Relaxed structures: Pnma PrScO3(100) on I-42d CuInS2(110)

2 cells of PrScO3(100) on 2 of CuInS2(110), with [010] along [1-10]; the film is strained by −1.0% and −3.3% in the plane and +1.7% along its normal. The learned potential PET-MAD placed the film on the substrate, for up to three pairs of terminations. DFT then relaxed up to 6 Å on each side of the interface, with the rest of the substrate held and the rest of the film rigid, and the same atoms of each slab alone.

The interface (24 Cu, 24 In, 84 O, 28 Pr, 48 S and 28 Sc atoms), relaxed in r2SCAN+rVV10:
236
Lattice="4.4591 6.3681 0 -9.0945 6.3681 0 0 0 56" pbc="T T F"
S 1.046 3.769 6.661
S -1.272 10.137 6.661
S -1.075 0.843 6.785
S -3.393 7.211 6.785
In -5.427 5.997 7.393
In 1.35 5.997 7.393
Cu -0.854 2.984 7.461
Cu -3.172 9.352 7.461
Cu -4.719 3.312 8.643
Cu 2.058 3.312 8.643
S -2.435 3.916 8.73
S -4.753 10.284 8.73
In -9.027 6.399 8.81
In -2.251 6.399 8.81
S -6.765 7.344 8.95
S 0.012 7.344 8.95
S -5.639 4.064 10.635
S 1.138 4.064 10.635
In -1.183 3.179 10.745
Cu -5.688 6.367 10.745
Cu 1.089 6.367 10.745
In -3.501 9.547 10.745
S -3.504 7.072 10.87
S 3.273 7.072 10.87
S -6.908 7.072 12.581
S -0.131 7.072 12.581
Cu 0 0 12.694
In -4.547 3.184 12.694
In 2.229 3.184 12.694
Cu -2.318 6.368 12.694
S -2.231 4.072 12.807
S -4.549 10.441 12.807
S -1.072 0.888 14.525
S -3.39 7.256 14.525
Cu -1.159 3.184 14.638
In -5.706 6.368 14.638
In 1.071 6.368 14.638
Cu -3.477 9.552 14.638
S 1.028 3.888 14.751
S -1.29 10.256 14.751
S -2.36 3.888 16.468
S -4.678 10.256 16.468
In 0 0 16.581
Cu -4.547 3.184 16.581
Cu 2.23 3.184 16.581
In -2.318 6.368 16.581
S -6.778 7.256 16.694
S -0.001 7.257 16.694
S -5.619 4.072 18.412
S 1.157 4.073 18.412
In -1.159 3.184 18.525
Cu -5.706 6.368 18.525
Cu 1.071 6.368 18.525
In -3.477 9.552 18.525
S -3.519 7.072 18.638
S 3.257 7.072 18.638
S -6.908 7.072 20.355
S -0.131 7.072 20.355
Cu 0 0 20.468
In -4.547 3.184 20.468
In 2.23 3.184 20.468
Cu -2.318 6.368 20.468
S -2.231 4.072 20.581
S -4.549 10.441 20.581
S -1.072 0.888 22.299
S -3.39 7.256 22.299
Cu -1.159 3.184 22.412
In -5.706 6.368 22.412
In 1.071 6.368 22.412
Cu -3.477 9.552 22.412
S 1.028 3.888 22.525
S -1.29 10.256 22.525
S -2.352 3.887 24.242
S -4.737 10.242 24.191
Cu -4.528 3.197 24.338
In -9.078 6.357 24.347
In -2.311 6.361 24.349
Cu 2.192 3.135 24.367
S -6.758 7.228 24.492
S 0.002 7.274 24.467
S -5.736 4.112 26.078
S 1.193 4.088 26.188
In -3.564 9.467 26.219
In -1.107 3.239 26.303
Cu 1.114 6.365 26.263
Cu -5.761 6.388 26.442
S -3.513 6.995 26.44
S 3.259 7.128 26.388
Cu -8.61 6.355 27.613
Cu -2.054 6.012 27.898
In -0.522 9.118 27.926
S 0.047 6.822 28.242
S -4.442 10.581 28.201
S -2.586 3.808 28.252
S -6.744 7.281 28.273
In 2.14 3.546 28.454
O -2.019 8.964 29.511
O 0.402 2.954 29.676
O 2.245 5.396 29.694
O -4.243 6.058 29.836
Pr -1.742 1.577 30.189
Pr -6.274 4.945 30.239
O -5.891 9.246 30.566
Sc -2.972 4.883 30.803
O -1.447 6.133 30.841
Sc -0.734 7.974 30.831
Sc -7.498 8.065 30.823
O 0.053 0.344 30.914
Pr -3.954 8.031 30.905
Sc -5.312 11.158 30.858
O -4.453 3.507 30.955
Pr 0.424 4.831 31.119
O -1.725 3.405 31.801
O 1.01 7.335 31.792
O -3.55 10.572 31.822
O -6.369 6.669 31.897
O 0.985 2.554 32.549
O -1.762 8.32 32.529
O 2.784 5.093 32.567
O -3.578 5.636 32.615
Pr -3.977 3.198 33.331
Pr -8.487 6.347 33.34
O -4.525 8.319 33.33
O 0.016 5.129 33.479
Sc -5.184 6.405 33.636
Sc -2.958 9.594 33.641
Sc -0.658 3.193 33.655
Sc 1.606 6.411 33.677
O -1.259 1.274 33.926
O -5.847 4.489 33.922
Pr -1.862 6.437 34.033
Pr -6.396 9.605 34.057
O 0.464 7.688 34.849
O -4.102 10.854 34.848
O -2.236 3.835 34.853
O -6.774 7.044 34.856
O 0.493 2.925 35.438
O 2.269 5.433 35.433
O -4.055 6.109 35.438
O -2.278 8.617 35.433
Pr -1.809 1.667 36.283
Pr -6.356 4.851 36.283
O -1.357 6.084 36.4
O -5.905 9.268 36.4
Sc -2.92 4.813 36.626
Sc -7.467 7.997 36.626
Sc -0.689 7.996 36.624
Sc -5.236 11.18 36.624
O 0.069 0.354 36.85
O -4.478 3.538 36.85
Pr 0.521 4.775 36.962
Pr -4.026 7.959 36.962
O -1.779 3.518 37.805
O -6.327 6.702 37.805
O 0.906 7.371 37.805
O -3.641 10.555 37.805
O 0.948 2.595 38.393
O 2.72 5.108 38.391
O -3.599 5.779 38.393
O -1.827 8.292 38.391
Pr -3.98 3.182 39.239
Pr -8.528 6.365 39.239
O 0.025 5.132 39.347
O -4.522 8.316 39.347
Sc -0.644 3.221 39.574
Sc -5.192 6.405 39.574
Sc 1.586 6.405 39.572
Sc -2.961 9.589 39.572
O -1.312 1.309 39.798
O -5.86 4.493 39.798
Pr -1.854 6.443 39.915
Pr -6.401 9.627 39.915
O -2.238 3.844 40.763
O -6.785 7.028 40.763
O 0.451 7.701 40.76
O -4.096 10.885 40.76
O 0.493 2.925 41.341
O 2.269 5.433 41.336
O -4.055 6.109 41.341
O -2.278 8.617 41.336
Pr -1.809 1.667 42.185
Pr -6.356 4.851 42.185
O -1.357 6.084 42.303
O -5.905 9.268 42.303
Sc -2.92 4.813 42.529
Sc -7.467 7.997 42.529
Sc -0.689 7.996 42.527
Sc -5.236 11.18 42.527
O 0.069 0.354 42.753
O -4.478 3.538 42.753
Pr 0.521 4.775 42.865
Pr -4.026 7.959 42.865
O -1.779 3.518 43.708
O -6.327 6.702 43.708
O 0.906 7.371 43.707
O -3.641 10.555 43.707
O 0.948 2.595 44.295
O 2.72 5.108 44.294
O -3.599 5.779 44.295
O -1.827 8.292 44.294
Pr -3.982 3.182 45.13
Pr -8.529 6.366 45.13
O 0.009 5.133 45.318
O -4.538 8.317 45.318
Sc -0.636 3.201 45.5
Sc -5.183 6.385 45.5
Sc 1.604 6.398 45.497
Sc -2.943 9.582 45.497
O -1.297 1.301 45.707
O -5.844 4.485 45.707
Pr -1.892 6.464 45.847
Pr -6.439 9.648 45.847
O -2.251 3.884 46.645
O -6.798 7.068 46.645
O 0.41 7.68 46.643
O -4.138 10.864 46.643
O 0.514 2.861 47.243
O 2.317 5.431 47.239
O -4.033 6.045 47.243
O -2.231 8.615 47.239
Pr -1.729 1.605 48.219
Pr -6.276 4.789 48.219
Sc -2.848 4.641 48.391
O -1.524 6.207 48.409
Sc -7.395 7.825 48.391
Sc -0.504 7.984 48.39
O -6.071 9.39 48.409
Sc -5.052 11.168 48.39
Pr 0.425 4.841 48.72
Pr -4.122 8.025 48.72
O 0.081 0.336 48.821
O -4.466 3.52 48.821
O -1.413 3.603 49.355
O -5.961 6.787 49.355
O 0.958 6.987 49.355
O -3.589 10.171 49.355

The strained slab of Pnma PrScO3(100) alone (84 O, 28 Pr and 28 Sc atoms), relaxed in r2SCAN+rVV10:
140
Lattice="4.4591 6.3681 0 -9.0945 6.3681 0 0 0 33.6" pbc="T T F"
O 0.139 2.838 7.049
O 2.202 5.784 7.048
O -4.408 6.021 7.049
O -2.345 8.968 7.048
O -1.351 6.076 7.576
O -5.899 9.261 7.576
Pr -1.701 1.576 7.706
Pr -6.246 4.759 7.708
O -4.315 3.407 8.001
Sc -2.987 4.984 7.985
O -8.865 6.592 8.003
Sc -0.883 7.987 7.984
Sc -7.535 8.168 7.985
Sc -5.431 11.172 7.984
Pr 0.443 4.821 8.229
Pr -4.105 8.005 8.228
O -1.823 3.553 9.151
O -6.37 6.737 9.151
O 0.861 7.383 9.151
O -3.687 10.567 9.151
O 0.966 2.559 9.745
O 2.748 5.102 9.744
O -3.582 5.742 9.745
O -1.799 8.286 9.743
Pr -3.936 3.139 10.506
Pr -8.483 6.324 10.506
O -0.011 5.139 10.669
O -4.557 8.322 10.669
Sc -0.661 3.226 10.885
Sc -5.209 6.41 10.884
Sc 1.566 6.402 10.885
Sc -2.981 9.586 10.885
O -1.284 1.286 11.054
O -5.831 4.47 11.053
Pr -1.87 6.439 11.274
Pr -6.417 9.623 11.274
O -2.25 3.825 12.092
O -6.797 7.009 12.092
O 0.462 7.686 12.095
O -4.085 10.87 12.095
O 0.487 2.917 12.659
O 2.263 5.425 12.654
O -4.06 6.101 12.659
O -2.284 8.609 12.654
Pr -1.815 1.659 13.503
Pr -6.362 4.843 13.503
O -1.363 6.076 13.621
O -5.911 9.26 13.621
Sc -2.925 4.805 13.847
Sc -7.473 7.989 13.847
Sc -0.695 7.988 13.845
Sc -5.242 11.172 13.845
O 0.063 0.346 14.071
O -4.484 3.53 14.071
Pr 0.515 4.767 14.182
Pr -4.032 7.951 14.182
O -1.785 3.51 15.025
O -6.333 6.694 15.025
O 0.9 7.363 15.025
O -3.647 10.547 15.025
O 0.942 2.587 15.613
O 2.714 5.1 15.612
O -3.605 5.771 15.613
O -1.833 8.284 15.612
Pr -3.986 3.174 16.459
Pr -8.534 6.357 16.459
O 0.019 5.124 16.568
O -4.528 8.308 16.568
Sc -0.65 3.213 16.794
Sc -5.198 6.397 16.794
Sc 1.58 6.397 16.792
Sc -2.967 9.581 16.792
O -1.318 1.301 17.019
O -5.865 4.485 17.019
Pr -1.86 6.435 17.136
Pr -6.407 9.619 17.136
O -2.244 3.836 17.983
O -6.791 7.02 17.983
O 0.446 7.693 17.981
O -4.102 10.877 17.981
O 0.487 2.917 18.561
O 2.263 5.425 18.556
O -4.06 6.101 18.561
O -2.284 8.609 18.556
Pr -1.815 1.659 19.406
Pr -6.362 4.843 19.406
O -1.363 6.076 19.524
O -5.911 9.26 19.524
Sc -2.925 4.805 19.749
Sc -7.473 7.989 19.749
Sc -0.695 7.988 19.748
Sc -5.242 11.172 19.748
O 0.063 0.346 19.974
O -4.484 3.53 19.974
Pr 0.515 4.767 20.085
Pr -4.032 7.951 20.085
O -1.785 3.51 20.928
O -6.333 6.694 20.928
O 0.9 7.363 20.928
O -3.647 10.547 20.928
O 0.942 2.587 21.516
O 2.714 5.1 21.515
O -3.605 5.771 21.516
O -1.833 8.284 21.515
Pr -3.987 3.174 22.351
Pr -8.535 6.358 22.351
O 0.004 5.125 22.538
O -4.544 8.309 22.538
Sc -0.642 3.193 22.72
Sc -5.189 6.377 22.72
Sc 1.598 6.39 22.718
Sc -2.949 9.574 22.718
O -1.303 1.293 22.927
O -5.85 4.477 22.927
Pr -1.898 6.456 23.067
Pr -6.445 9.64 23.067
O -2.257 3.876 23.865
O -6.804 7.06 23.865
O 0.404 7.672 23.864
O -4.144 10.856 23.864
O 0.508 2.853 24.464
O 2.311 5.423 24.459
O -4.039 6.037 24.464
O -2.237 8.607 24.459
Pr -1.735 1.597 25.44
Pr -6.282 4.781 25.44
Sc -2.854 4.633 25.612
O -1.53 6.199 25.629
Sc -7.401 7.817 25.612
Sc -0.51 7.976 25.61
O -6.077 9.383 25.629
Sc -5.058 11.16 25.61
Pr 0.419 4.833 25.941
Pr -4.128 8.017 25.941
O 0.075 0.328 26.041
O -4.472 3.512 26.041
O -1.419 3.595 26.576
O -5.966 6.779 26.576
O 0.952 6.979 26.576
O -3.595 10.163 26.576
